Computed properties of BaAu3Tl3 (Pmmn)

BaAu3Tl3 was derived from BaAu3In3 (Pmmn; itself a constructed crystal) by replacing In by Tl.

Method
Our DFT code relaxed the cell in r2SCAN, with our DFT code's soft PAW datasets, plane waves to 500 eV, Gaussian smearing of 0.1 eV. A copy was also relaxed with the hybrid HSE06 (our DFT code), PBEsol (our DFT code) and the machine-learned potential SevenNet-l3i5.

Computing times, on virtual CPUs of a shared AMD EPYC server
Method | k-points | One run
r2SCAN (our DFT code) | 7×4×4 | 86 s on 2 CPUs
PBEsol (our DFT code) | 7×4×4 | 96 s on 1 CPU
r2SCAN+D3(BJ)-ATM (our DFT code) | 7×4×4 | 54 s on 2 CPUs
TM (VASP) | 7×4×4 | not given
HSE06 (our DFT code) | 7×4×4 | 90 s on 12 CPUs
HISS (our DFT code) | 7×4×4 | 95 s on 12 CPUs
SevenNet-l3i5 | n/a | under 1 s on 1 CPU
One run is the wall time to compute the 14-atom cell from scratch, at fixed geometry with those k-points, plus any analysis of its bands, orbitals and charges, which differs between methods.

r2SCAN: This metal's shear constants change too much with the k-mesh or smearing to give. HSE06 tends to make a metal's bands too wide and its moments too large, so a GGA is often nearer to measurement. The density of states is a broadened average over interpolated bands, and can be 20% or more from the value at the Fermi level itself.

Properties
Property | Method and value
Formation energy (eV/atom) | r2SCAN gives −0.378, HSE06 gives −0.336, PBEsol gives −0.322, SevenNet-l3i5 gives −0.330
Volume per atom (Å³) | r2SCAN gives 26.50, HSE06 gives 26.38, PBEsol gives 25.26, SevenNet-l3i5 gives 28.24
Bulk modulus (GPa) | r2SCAN gives 46, PBEsol gives 56, SevenNet-l3i5 gives 33
Density of states within 0.4 eV of E_F (states/eV per atom) | r2SCAN gives 0.40, HSE06 gives 0.36, PBEsol gives 0.41

It has no band gap in r2SCAN. It has none in HSE06 or HISS either.

Stability
At 0 K, PBEsol finds no imaginary vibration at the zone centre.

Structure
The crystal is orthorhombic (Pmmn). Its primitive cell in extended XYZ format, in Å:
14
Lattice="4.7296 0 0 0 8.2932 0 0 0 9.4595" pbc="T T T"
Tl 0 4.147 1.323
Tl 2.365 0 8.136
Tl 0 6.656 5.839
Tl 2.365 5.783 3.62
Tl 0 1.637 5.839
Tl 2.365 2.51 3.62
Ba 0 0 2.157
Ba 2.365 4.147 7.303
Au 0 4.147 4.335
Au 2.365 0 5.124
Au 0 6.32 8.669
Au 2.365 6.12 0.79
Au 0 1.973 8.669
Au 2.365 2.173 0.79